Relaxed surfaces of KInNaAlF6 (F-43m)

Miller indices refer to the conventional cell with roughly a = 8.1 Å. A slab's termination, or an adsorbate's site, needn't be the most stable one. Unless it was free, the lattice is the bulk crystal's, which may come from another functional.

A (110) slab (4 Al, 24 F, 4 In, 4 K and 4 Na atoms), relaxed in r2SCAN+rVV10:
40
Lattice="5.759 0 0 0 8.1444 0 0 0 26.7674" pbc="T T F"
F 1.367 0.001 7.894
F 4.392 0.001 7.894
In 2.879 1.689 8.315
F 0 1.808 9.104
F 0 6.306 9.056
Al 0 8.132 9.09
Na 0 4.021 9.189
K 2.879 6.231 9.243
F 1.287 -0.001 10.386
F 4.472 -0.001 10.386
F 1.605 4.132 10.627
F 4.154 4.132 10.627
K 0 2.037 11.932
F 2.879 2.278 11.904
Al 2.879 4.081 11.905
Na 2.879 0.051 11.97
F 2.879 5.912 11.96
In 0 6.148 12.015
F 1.594 4.075 13.2
F 4.165 4.075 13.2
F 1.285 0.002 13.567
F 4.474 0.002 13.567
F 0 1.84 14.807
In 2.879 2.076 14.752
Na 0 4.123 14.797
K 2.879 6.109 14.835
Al 0 0.008 14.863
F 0 6.35 14.863
F 1.274 0.06 16.141
F 4.485 0.06 16.141
F 1.593 4.072 16.381
F 4.166 4.072 16.381
K 0 2.159 17.524
Na 2.879 8.094 17.578
F 2.879 2.234 17.711
Al 2.879 4.06 17.678
F 2.879 5.88 17.664
In 0 5.761 18.452
F 1.512 4.074 18.873
F 4.247 4.074 18.873

A (100) slab (3 Al, 18 F, 3 In, 3 K and 3 Na atoms), relaxed in r2SCAN+rVV10 with the first 10 atoms held:
30
Lattice="5.759 0 0 0 5.759 0 0 0 25.9601" pbc="T T F"
F 2.879 2.879 11.852
In 2.879 0 12.072
K 0 2.879 12.072
F 0 0 12.291
Al 0 0 14.108
F 1.284 1.284 14.108
F 4.475 1.284 14.108
Na 2.879 2.879 14.108
F 1.284 4.475 14.108
F 4.475 4.475 14.108
F 0.186 0.472 7.865
In 0.125 2.654 7.875
K 2.867 5.716 8.125
F 2.737 2.817 8.226
F 4.131 1.593 9.996
Al 2.848 2.878 10.031
F 4.136 4.147 9.986
Na 5.734 5.731 10.025
F 1.52 1.633 10.089
F 1.579 4.179 10.057
F 0 0.001 15.944
In 0 2.877 16.209
K 2.88 5.758 16.178
F 2.88 2.878 16.259
Al 2.879 2.878 18.008
F 1.647 1.633 18.238
F 4.113 1.631 18.228
F 1.646 4.126 18.228
F 4.112 4.123 18.238
Na 0 5.757 18.302

A (210) slab (6 Al, 36 F, 6 In, 6 K and 6 Na atoms), relaxed in r2SCAN+rVV10 with the first 24 atoms held:
60
Lattice="8.1444 0 0 -4.0722 9.1057 0 0 0 27.1029" pbc="T T F"
F 0 4.455 11.422
F 4.072 1.625 12.038
In -2.036 6.374 12.136
K 2.036 6.374 12.136
F 0 2.018 12.235
F 0 8.293 12.851
Al 0 3.642 13.047
F 1.817 3.642 13.047
Na 4.072 3.642 13.047
F 6.328 3.642 13.047
F 4.072 8.097 13.243
F 0 5.267 13.859
K 2.036 0.911 13.958
In 6.108 0.911 13.958
F 4.072 5.66 14.056
F 0 2.83 14.672
F -2.256 7.285 14.868
Na 0 7.285 14.868
F 2.256 7.285 14.868
Al 4.072 7.285 14.868
F 4.072 2.634 15.065
F 4.072 8.909 15.681
K -2.036 4.553 15.779
In 2.036 4.553 15.779
F 4.107 6.579 7.977
In 2.264 8.134 8.281
F 4.027 3.913 8.575
K -2.125 8.255 8.724
F 7.827 0.422 9.039
F -2.203 5.437 9.403
Al 4.117 5.49 9.405
Na 0.057 5.503 9.523
F 2.277 5.596 9.474
F 3.98 0.906 9.635
In 2.39 2.779 9.899
K 6.128 2.629 10.323
F 4.149 6.994 10.441
F -0.065 7.517 10.36
F 4.032 4.484 10.965
F 1.781 9.073 11.148
Al 4.05 0.007 11.228
Na 8.123 0.022 11.244
F 2.234 0 11.262
F 4.066 0.173 15.877
F 4.03 6.456 16.512
F 5.928 1.745 16.651
F 2.282 1.772 16.69
Al 4.109 1.82 16.691
Na 0.039 1.919 16.705
F -0.095 6.303 16.748
K 1.973 8.219 17.45
F 4.15 3.424 17.455
F -0.011 3.937 17.781
F 4.095 0.899 18.266
Al -0.044 5.612 18.339
In -1.782 8.653 18.282
Na 4.108 5.304 18.47
F -1.742 5.444 18.745
F 1.689 5.575 18.682
F -0.071 7.248 19.084

A (111) slab (6 Al, 36 F, 6 In, 6 K and 6 Na atoms), relaxed in r2SCAN+rVV10 with the first 22 atoms held:
60
Lattice="5.759 0 0 0 9.9748 0 0 0 29.6666" pbc="T T F"
Na 0 0 12.482
Na 2.879 4.987 12.482
In 0 3.325 13.658
In 2.879 8.312 13.658
F 1.595 0.921 13.785
F 4.164 0.921 13.785
F 2.879 3.146 13.785
F 1.284 5.908 13.785
F 4.475 5.908 13.785
F 0 8.133 13.785
Al 2.879 1.662 14.833
Al 0 6.65 14.833
F 2.879 0.179 15.882
F 1.595 2.404 15.882
F 4.164 2.404 15.882
F 0 5.167 15.882
F 1.284 7.391 15.882
F 4.475 7.391 15.882
K 0 0 16.009
K 2.879 4.987 16.009
Na 0 3.325 17.184
Na 2.879 8.312 17.184
Na 0 6.654 8.03
In 2.879 4.349 8.705
In 0 0.1 8.98
F 1.323 2.615 9.104
F 4.436 2.615 9.104
F 0 4.814 9.103
F 1.567 7.559 9.132
F 4.192 7.559 9.132
F 2.879 9.808 9.154
Al 0 3.334 10.124
Al 2.879 8.307 10.112
F 0 1.78 11.083
F 1.305 4.051 11.156
F 4.454 4.051 11.156
F 2.879 6.865 11.229
F 1.565 9.072 11.177
F 4.194 9.072 11.177
K 2.879 1.573 11.268
K 0 6.68 11.326
In 0 6.638 18.241
F 0 1.445 18.429
F 1.575 4.354 18.507
F 4.184 4.354 18.507
F 1.261 9.159 18.505
F 4.498 9.159 18.505
In 2.879 1.707 18.609
F 2.879 6.544 18.658
Al 0 0 19.544
Al 2.879 4.995 19.626
F 1.298 0.761 20.513
F 4.461 0.761 20.513
K 0 3.173 20.535
F 2.879 3.442 20.502
K 2.879 8.544 20.499
F 1.616 5.663 20.744
F 4.143 5.663 20.744
F 0 8.544 20.689
Na 0 6.658 21.586

A (100) slab (6 Al, 36 F, 6 In, 6 K and 6 Na atoms), relaxed in r2SCAN+rVV10:
60
Lattice="8.1444 0 0 0 8.1444 0 0 0 27.7766" pbc="T T F"
F 0.227 4.175 8.007
K 2.036 6.108 7.954
F 3.846 8.042 8.007
In 2.036 2.036 8.055
F 3.851 1.831 9.714
F 0.222 2.242 9.714
F 2.085 0.038 9.759
F 1.987 4.035 9.759
Al 0.085 4.091 9.763
Al 3.988 8.126 9.763
Na 7.946 0.01 9.872
Na 4.271 4.062 9.872
F 6.454 4.092 9.865
F 0.158 5.914 9.88
F 3.914 6.303 9.88
F 5.763 8.125 9.865
F 3.915 0.07 11.591
F 0.157 4.002 11.591
In 2.036 6.108 11.83
K 6.108 6.108 11.806
K 2.036 2.036 11.91
In 6.108 2.036 11.853
F 4.14 4.08 12.076
F 8.076 8.136 12.076
F 1.753 0 13.888
Na 4.018 0 13.888
F 6.266 0 13.888
Al 8.087 0 13.888
F 8.071 1.817 13.871
F 4.146 2.255 13.871
Na 0.055 4.072 13.888
F 2.319 4.072 13.888
Al 4.129 4.072 13.888
F 5.95 4.072 13.888
F 4.146 5.889 13.906
F 8.071 6.327 13.906
F 8.076 0.008 15.7
F 4.14 4.064 15.7
In 2.036 2.036 15.947
K 2.036 6.108 15.866
In 6.108 6.108 15.924
K 6.108 2.036 15.97
F 0.157 4.142 16.186
F 3.915 8.074 16.186
F 5.763 0.019 17.912
F 3.914 1.842 17.896
F 0.158 2.23 17.896
Na 4.271 4.083 17.905
F 6.454 4.053 17.912
Na 7.946 8.134 17.905
Al 3.988 0.019 18.014
Al 0.085 4.053 18.014
F 1.987 4.11 18.018
F 2.085 8.107 18.018
F 0.222 5.903 18.062
F 3.851 6.314 18.062
In 2.036 6.108 19.722
F 3.846 0.102 19.769
K 2.036 2.036 19.822
F 0.227 3.97 19.769

A (210) slab (12 Al, 72 F, 12 In, 12 K and 12 Na atoms), relaxed in r2SCAN+rVV10:
120
Lattice="8.1444 0 0 0 18.2115 0 0 0 26.4869" pbc="T T F"
F 8.107 6.12 7.618
In 6.39 10.329 7.791
K 5.952 1.036 8.035
F 4.187 14.634 8.19
F 5.735 16.557 8.308
F 2.394 16.392 8.36
F 4.329 2.975 8.644
F 7.681 11.886 8.561
Na 4.113 7.443 8.707
Al 0.004 7.297 8.835
F 6.36 7.551 8.818
In 2.287 13.133 8.822
Na 0.188 16.459 8.773
F 7.952 2.668 8.91
F 1.831 7.186 8.866
F 4.204 11.746 8.916
Al 4.069 16.273 8.856
F 0.134 9.05 8.974
K 1.913 4.384 9.435
In 5.931 4.353 9.405
F 4.016 17.986 9.355
F 8.017 0.213 9.642
K 6.17 13.602 9.716
F 3.999 9.287 9.821
F 8.09 6.613 10.439
F 1.733 1.804 10.473
Na 3.944 1.77 10.473
Al 8.086 1.823 10.487
F 5.952 10.748 10.466
Na 0.119 10.899 10.488
Al 4.136 10.922 10.54
F 4.016 15.675 10.484
F 6.245 1.856 10.584
F 2.34 11.146 10.555
F 0.092 15.326 10.644
F 3.986 6.317 10.663
F 4.284 12.561 11.309
F 8.111 3.421 11.353
F 4.053 3.854 11.446
In 2.139 8.15 11.355
K 6.055 8.165 11.518
K 2.047 17.36 11.475
F 0.049 12.92 11.576
In 6.158 17.368 11.578
F 8.081 0.948 12.097
F 4.107 10.171 12.194
F 2.201 5.449 12.261
Na 8.069 5.448 12.31
Al 4.027 5.464 12.283
F 5.824 5.481 12.296
Na 4.108 14.521 12.339
Al 0.052 14.566 12.294
F 6.378 14.602 12.297
F 1.863 14.592 12.41
F 4.084 0.721 12.505
F 8.058 9.928 12.581
F 0.032 16.245 13.045
F 3.98 7.106 13.077
In 2.054 2.792 13.213
K 6.079 2.757 13.241
K 2.007 11.812 13.246
In 6.126 11.778 13.273
F 8.052 7.464 13.409
F 4.105 16.535 13.442
F 3.986 4.642 13.906
F 0.011 13.848 13.982
Na 0.036 0.048 14.147
F 5.935 18.188 14.077
Al 4.124 0.003 14.193
F 1.752 9.088 14.191
Na 3.997 9.121 14.177
F 6.273 9.121 14.226
Al 8.1 9.105 14.204
F 2.306 18.178 14.19
F 0.035 4.398 14.293
F 4.009 13.621 14.39
F 4.121 1.649 14.911
In 2.086 15.413 14.909
K 1.983 6.404 14.969
F 8.126 10.716 15.041
K 6.119 15.421 15.012
In 6.212 6.419 15.132
F 4.039 11.148 15.134
F 0.211 2.008 15.178
F 8.058 8.252 15.824
F 4.164 17.455 15.843
F 6.412 3.423 15.932
Al 0.064 3.647 15.947
F 2.172 12.713 15.903
Na 4.191 3.67 15.999
F 1.88 3.821 16.02
F 4.017 7.956 16.048
Al 4.014 12.746 16
F 5.806 12.765 16.014
Na 8.016 12.799 16.014
F 8.088 17.106 16.003
F 8.071 5.282 16.666
K 2.098 0.967 16.771
F 3.945 14.356 16.845
In 1.858 10.216 17.082
K 5.985 10.185 17.052
F 8.088 14.794 17.132
F 4.206 5.519 17.513
F 0.131 2.823 17.571
F 5.903 7.383 17.621
F 3.879 11.902 17.577
Al 8.141 16.508 17.631
In 6.36 1.437 17.665
F 2.288 7.018 17.668
Al 4.077 7.272 17.652
Na 4.26 16.322 17.714
Na 0.041 7.126 17.779
F 0.256 11.594 17.843
F 3.609 2.683 17.926
F 6.466 16.389 18.127
F 1.663 16.223 18.179
F 0.115 18.146 18.296
K 1.88 13.533 18.452
In 2.318 4.241 18.696
F 4.035 8.45 18.869

A (110) slab (6 Al, 36 F, 6 In, 6 K and 6 Na atoms), relaxed in r2SCAN+rVV10 with the first 24 atoms held:
60
Lattice="5.759 0 0 0 8.1444 0 0 0 32.5264" pbc="T T F"
F 1.595 4.072 13.228
F 4.164 4.072 13.228
F 1.284 0 13.539
F 4.475 0 13.539
Al 0 0 14.823
F 0 1.817 14.823
In 2.879 2.036 14.823
Na 0 4.072 14.823
K 2.879 6.108 14.823
F 0 6.328 14.823
F 1.284 0 16.108
F 4.475 0 16.108
F 1.595 4.072 16.418
F 4.164 4.072 16.418
Na 2.879 0 17.703
K 0 2.036 17.703
F 2.879 2.256 17.703
Al 2.879 4.072 17.703
F 2.879 5.889 17.703
In 0 6.108 17.703
F 1.595 4.072 18.987
F 4.164 4.072 18.987
F 1.284 0 19.298
F 4.475 0 19.298
F 1.368 8.132 7.891
F 4.391 8.132 7.891
In 2.879 1.675 8.31
F 0 1.795 9.101
F 0 6.291 9.054
Al 0 8.119 9.087
Na 0 4.006 9.205
K 2.879 6.214 9.251
F 1.288 8.131 10.38
F 4.471 8.131 10.38
F 1.603 4.118 10.651
F 4.156 4.118 10.651
K 0 2.028 11.932
F 2.879 2.27 11.928
Al 2.879 4.067 11.934
Na 2.879 0.047 11.958
F 2.879 5.901 11.974
In 0 6.112 12.001
In 2.879 2.04 20.525
F 0 1.829 20.552
Na 0 4.119 20.568
K 2.879 6.1 20.594
F 0 6.342 20.599
Al 0 8.14 20.592
F 1.276 0.046 21.876
F 4.483 0.046 21.876
F 1.592 4.059 22.147
F 4.167 4.059 22.147
K 0 2.142 23.276
Na 2.879 8.078 23.321
Al 2.879 4.047 23.44
F 2.879 5.867 23.425
F 2.879 2.219 23.472
In 0 5.747 24.217
F 1.511 4.06 24.635
F 4.248 4.06 24.635
